Relaxed structures from a DFT study of C on O's site next to Ta on Hf's site in HfZrO4 (Pc); polar orthorhombic phase, Hf and Zr in alternate (001) planes, at a 4-fold site of O

They can include metastable forms, forms that only their symmetry keeps from distorting, and reference structures, such as a clean host or a free molecule. Many lattices were held, and may come from another functional. Learned potentials proposed many of the starting structures, and made any amorphous part.

A supercell with the defect (1 C, 15 Hf, 63 O, 1 Ta and 16 Zr atoms, charge -1), relaxed in r2SCAN:
96
Lattice="10.5309 0 -0.0159 -0.0154 5.0511 10.1562 5.2654 -10.1022 -0.008" pbc="T T T"
Hf 8.077 -6.225 0.009
Hf 5.459 -3.876 -0.003
Hf 10.704 -3.886 -0.012
Hf 2.808 -1.169 0
O 11.959 -5.248 1.246
O 6.681 -0.2 1.236
O 9.313 0.189 1.212
O 6.687 -5.239 1.275
O 4.061 -4.866 1.264
O 9.331 -4.866 1.283
O 1.418 -0.193 1.282
O 4.053 0.188 1.259
O 5.938 -7.938 1.804
O 11.203 -7.941 1.793
O 8.574 -7.22 1.823
O 13.847 -7.211 1.807
O 5.937 -2.897 1.833
O 11.225 -2.897 1.793
O 3.315 -2.171 1.813
O 8.577 -2.163 1.778
Zr 5.113 -6.24 2.541
Zr 10.369 -6.238 2.542
Zr 13.005 -3.88 2.527
Zr 5.102 -1.183 2.531
Zr 10.359 -1.187 2.494
Zr 7.728 1.181 2.501
Zr 7.741 -3.847 2.562
Zr 2.451 1.2 2.566
O 9.139 0.2 3.721
O 6.472 -5.257 3.824
O 11.74 -5.23 3.806
O 3.846 -4.915 3.821
O 9.099 -4.889 3.82
O 6.49 -0.176 3.793
O 3.837 0.169 3.813
O 1.157 -0.184 3.864
O 12.435 -7.906 4.33
O 12.439 -2.856 4.338
O 9.773 -2.229 4.275
O 7.197 -7.922 4.354
O 9.807 -7.253 4.358
O 15.09 -7.321 4.408
O 7.165 -2.873 4.371
O 4.531 -2.197 4.364
Hf 8.055 -6.243 5.075
Hf 13.327 -6.245 5.088
Hf 5.449 -3.869 5.076
Hf 10.685 -3.866 5.062
Hf 2.796 -1.174 5.08
Hf 8.11 -1.113 5.075
Ta 10.624 1.097 5.121
Hf 5.436 1.161 5.066
O 6.691 -5.227 6.336
O 11.945 -5.234 6.314
O 9.331 -4.876 6.333
O 14.578 -4.844 6.31
O 6.619 -0.237 6.324
O 11.981 -0.135 6.309
O 4.043 0.204 6.335
C 9.325 0.266 6.307
O 11.227 -2.864 6.837
O 0.71 2.218 6.817
O 5.922 -2.905 6.914
O 8.583 -2.216 6.854
O 3.307 -2.143 6.894
O 5.952 2.166 6.857
O 3.322 2.896 6.903
O 8.542 2.967 6.96
Zr 10.377 -6.243 7.599
Zr 15.625 -6.224 7.585
Zr 7.738 -3.867 7.609
Zr 12.985 -3.857 7.584
Zr 5.102 -1.175 7.607
Zr 10.336 -1.139 7.589
Zr 7.749 1.149 7.583
Zr 2.473 1.198 7.615
O 6.481 -5.248 8.901
O 11.746 -5.227 8.865
O 9.114 -4.868 8.887
O 14.385 -4.839 8.859
O 6.488 -0.195 8.895
O 11.756 -0.17 8.876
O 3.856 0.198 8.893
O 9.105 0.193 8.95
O 7.162 -2.862 9.443
O 12.426 -2.856 9.43
O 1.892 2.201 9.435
O 4.53 2.86 9.446
O 9.809 2.866 9.432
O 4.53 -2.181 9.453
O 9.774 -2.199 9.452
O 7.153 2.196 9.474
Hf 5.426 -3.877 10.135
Hf 10.68 -3.875 10.132
Hf 13.328 -1.166 10.13
Hf 8.063 3.882 10.114

A supercell with the defect (1 C, 15 Hf, 63 O, 1 Ta and 16 Zr atoms, charge -1), relaxed in HSE06:
96
Lattice="10.5309 0 -0.0159 -0.0154 5.0511 10.1562 5.2654 -10.1022 -0.008" pbc="T T T"
Hf 10.696 -8.92 -0.014
Hf 8.077 -6.231 0.017
Hf 13.345 -6.223 -0.016
Hf 5.46 -3.87 0.007
Hf 10.702 -3.881 -0.004
Hf 2.807 -1.174 0.011
O 6.696 -0.186 1.244
O 9.328 0.176 1.218
O 6.702 -5.227 1.282
O 11.973 -5.235 1.251
O 4.076 -4.88 1.27
O 9.345 -4.879 1.288
O 1.431 -0.182 1.292
O 4.068 0.174 1.264
O 5.951 -7.921 1.79
O 11.216 -7.924 1.781
O 8.588 -7.237 1.809
O 13.861 -7.228 1.795
O 5.951 -2.878 1.819
O 11.237 -2.881 1.78
O 3.328 -2.189 1.799
O 8.592 -2.18 1.767
Zr 13.002 -3.879 2.536
Zr 5.098 -1.186 2.541
Zr 10.357 -1.188 2.506
Zr 7.725 1.183 2.513
Zr 5.11 -6.244 2.554
Zr 10.366 -6.241 2.552
Zr 7.738 -3.845 2.571
Zr 2.449 1.206 2.576
O 9.118 0.181 3.722
O 6.455 -5.243 3.827
O 11.722 -5.215 3.807
O 3.828 -4.931 3.822
O 9.083 -4.9 3.821
O 6.47 -0.162 3.796
O 3.819 0.156 3.814
O 1.138 -0.166 3.87
O 7.194 -7.903 4.33
O 12.428 -7.895 4.318
O 9.802 -7.261 4.344
O 12.43 -2.843 4.321
O 4.521 -2.208 4.349
O 9.768 -2.238 4.266
O 15.084 -7.337 4.396
O 7.155 -2.863 4.354
Hf 13.328 -6.252 5.101
Hf 8.053 -6.245 5.083
Hf 5.451 -3.862 5.087
Hf 10.685 -3.86 5.072
Hf 2.794 -1.179 5.089
Hf 8.11 -1.115 5.088
Ta 10.621 1.1 5.14
Hf 5.434 1.168 5.077
O 6.704 -5.214 6.344
O 11.959 -5.221 6.32
O 9.344 -4.886 6.34
O 14.592 -4.855 6.317
O 6.627 -0.224 6.333
O 11.99 -0.121 6.313
O 4.052 0.194 6.341
C 9.331 0.26 6.312
O 11.241 -2.849 6.827
O 8.595 -2.23 6.845
O 0.718 2.231 6.802
O 5.966 2.181 6.848
O 5.936 -2.887 6.903
O 3.319 -2.159 6.882
O 3.335 2.88 6.89
O 8.554 2.953 6.949
Zr 10.374 -6.244 7.608
Zr 15.621 -6.226 7.595
Zr 7.736 -3.862 7.62
Zr 12.983 -3.854 7.595
Zr 5.098 -1.174 7.615
Zr 10.335 -1.142 7.596
Zr 7.747 1.148 7.591
Zr 2.47 1.203 7.624
O 6.466 -5.235 8.905
O 11.731 -5.215 8.867
O 9.099 -4.881 8.889
O 14.369 -4.853 8.861
O 6.474 -0.182 8.897
O 11.742 -0.159 8.877
O 3.84 0.186 8.894
O 9.092 0.18 8.952
O 7.154 -2.852 9.43
O 12.42 -2.845 9.415
O 4.522 -2.192 9.436
O 9.766 -2.211 9.436
O 1.884 2.213 9.417
O 4.522 2.849 9.429
O 9.802 2.856 9.417
O 7.146 2.206 9.458
Hf 5.425 -3.872 10.145
Hf 8.063 3.875 10.125

A supercell with the defect (1 C, 15 Hf, 63 O, 1 Ta and 16 Zr atoms, charge -1), relaxed in PBEsol:
96
Lattice="10.5309 0 -0.0159 -0.0154 5.0511 10.1562 5.2654 -10.1022 -0.008" pbc="T T T"
Hf 8.077 -6.226 0.008
Hf 5.459 -3.875 -0.004
Hf 10.704 -3.885 -0.014
Hf 2.809 -1.169 -0.001
O 6.681 -0.198 1.244
O 9.313 0.188 1.22
O 6.686 -5.238 1.284
O 11.958 -5.247 1.254
O 4.061 -4.866 1.271
O 9.33 -4.866 1.288
O 1.418 -0.192 1.289
O 4.052 0.188 1.267
O 5.943 -7.935 1.802
O 11.208 -7.936 1.789
O 8.578 -7.224 1.82
O 13.853 -7.215 1.804
O 5.942 -2.892 1.829
O 11.23 -2.894 1.79
O 3.319 -2.176 1.809
O 8.58 -2.167 1.777
Zr 5.11 -6.238 2.54
Zr 10.368 -6.236 2.541
Zr 13.003 -3.882 2.527
Zr 5.1 -1.182 2.53
Zr 10.356 -1.187 2.492
Zr 7.726 1.18 2.502
Zr 7.738 -3.847 2.562
Zr 2.449 1.198 2.564
O 9.143 0.204 3.727
O 6.47 -5.259 3.828
O 11.738 -5.231 3.811
O 3.844 -4.916 3.825
O 9.098 -4.888 3.823
O 6.49 -0.177 3.797
O 3.836 0.169 3.815
O 1.156 -0.186 3.866
O 12.435 -7.909 4.324
O 9.805 -7.252 4.35
O 12.439 -2.859 4.332
O 9.774 -2.225 4.269
O 7.195 -7.929 4.354
O 15.09 -7.321 4.402
O 7.167 -2.875 4.367
O 4.531 -2.195 4.357
Hf 8.055 -6.243 5.074
Hf 13.328 -6.247 5.09
Hf 5.45 -3.869 5.076
Hf 10.685 -3.863 5.063
Hf 2.796 -1.175 5.079
Hf 8.114 -1.108 5.077
Ta 10.627 1.098 5.114
Hf 5.436 1.161 5.065
O 6.69 -5.227 6.343
O 11.944 -5.233 6.322
O 9.33 -4.877 6.339
O 14.578 -4.846 6.318
O 6.617 -0.236 6.332
O 11.975 -0.137 6.315
O 4.041 0.204 6.342
C 9.32 0.27 6.314
O 11.232 -2.86 6.835
O 8.59 -2.221 6.848
O 0.709 2.218 6.814
O 5.927 -2.901 6.911
O 3.311 -2.148 6.891
O 5.956 2.172 6.851
O 3.326 2.891 6.9
O 8.547 2.962 6.959
Zr 10.374 -6.241 7.598
Zr 15.622 -6.225 7.586
Zr 7.735 -3.867 7.608
Zr 12.983 -3.859 7.584
Zr 5.098 -1.173 7.606
Zr 10.332 -1.134 7.587
Zr 7.741 1.147 7.582
Zr 2.468 1.197 7.612
O 6.479 -5.249 8.905
O 11.744 -5.228 8.869
O 9.111 -4.867 8.889
O 14.382 -4.839 8.863
O 6.486 -0.196 8.899
O 11.754 -0.172 8.878
O 3.853 0.199 8.895
O 9.104 0.194 8.95
O 7.162 -2.864 9.437
O 12.427 -2.859 9.424
O 4.53 -2.179 9.447
O 9.773 -2.197 9.445
O 1.891 2.199 9.427
O 4.529 2.862 9.439
O 9.809 2.87 9.43
O 7.153 2.194 9.469
Hf 5.426 -3.877 10.134
Hf 10.681 -3.873 10.131
Hf 13.329 -1.167 10.13
Hf 8.063 3.882 10.113

A supercell with the defect (1 C, 15 Hf, 63 O, 1 Ta and 16 Zr atoms, charge -1), relaxed in RPBE:
96
Lattice="10.5309 0 -0.0159 -0.0154 5.0511 10.1562 5.2654 -10.1022 -0.008" pbc="T T T"
Hf 8.077 -6.224 -0.002
O 11.941 -5.262 1.243
O 6.663 -0.213 1.231
O 9.296 0.202 1.21
O 6.67 -5.252 1.271
O 4.043 -4.852 1.259
O 9.313 -4.851 1.278
O 1.404 -0.204 1.277
O 4.035 0.204 1.257
O 5.928 -7.951 1.824
O 11.192 -7.953 1.812
O 8.56 -7.207 1.845
O 13.836 -7.199 1.826
O 11.216 -2.91 1.812
O 3.303 -2.159 1.834
O 8.564 -2.15 1.799
O 5.924 -2.909 1.854
Zr 5.108 -6.236 2.527
Zr 10.365 -6.233 2.53
Zr 13.003 -3.886 2.516
Zr 5.099 -1.178 2.518
Zr 10.357 -1.186 2.48
Zr 7.723 1.177 2.488
Zr 7.735 -3.85 2.553
Zr 2.448 1.194 2.557
O 9.162 0.226 3.716
O 6.484 -5.277 3.814
O 11.754 -5.25 3.797
O 3.86 -4.9 3.813
O 9.112 -4.874 3.81
O 6.507 -0.195 3.782
O 3.852 0.184 3.803
O 1.173 -0.206 3.85
O 12.452 -7.929 4.341
O 9.793 -2.206 4.286
O 15.108 -7.3 4.42
O 9.823 -7.234 4.37
O 7.187 -2.895 4.389
O 12.46 -2.882 4.354
O 4.551 -2.174 4.378
O 1.943 2.146 4.391
Hf 8.055 -6.244 5.064
Hf 13.329 -6.247 5.078
Hf 5.449 -3.872 5.065
Hf 10.686 -3.868 5.052
Hf 2.797 -1.174 5.069
Hf 8.115 -1.106 5.067
Ta 10.622 1.092 5.103
Hf 5.438 1.157 5.054
O 6.673 -5.242 6.331
O 11.928 -5.249 6.309
O 9.313 -4.864 6.328
O 14.561 -4.833 6.306
O 6.606 -0.25 6.319
O 11.961 -0.153 6.305
O 4.026 0.217 6.331
C 9.31 0.276 6.304
O 0.696 2.202 6.845
O 5.91 -2.918 6.934
O 11.214 -2.876 6.855
O 8.573 -2.203 6.874
O 3.294 -2.132 6.914
O 5.94 2.154 6.873
O 3.31 2.908 6.924
O 8.531 2.974 6.98
Zr 10.373 -6.24 7.586
Zr 15.62 -6.222 7.575
Zr 7.733 -3.872 7.595
Zr 12.98 -3.862 7.571
Zr 5.096 -1.171 7.597
Zr 10.33 -1.131 7.575
Zr 7.745 1.143 7.57
Zr 2.465 1.194 7.6
O 14.396 -4.822 8.85
O 6.492 -5.265 8.89
O 11.757 -5.243 8.854
O 9.124 -4.851 8.876
O 6.5 -0.212 8.884
O 11.767 -0.187 8.865
O 3.867 0.215 8.882
O 9.117 0.208 8.934
O 12.445 -2.878 9.444
O 7.182 -2.885 9.457
O 4.55 -2.158 9.469
O 9.795 -2.174 9.468
O 1.913 2.177 9.452
O 7.174 2.172 9.49
O 4.551 2.884 9.462
O 9.829 2.889 9.451
Hf 5.428 -3.879 10.124
Hf 10.68 -3.875 10.121
Hf 13.327 -1.164 10.118
Hf 5.444 1.173 10.142
Hf 10.69 1.164 10.134
Hf 2.795 3.884 10.146
Hf 8.062 3.883 10.102
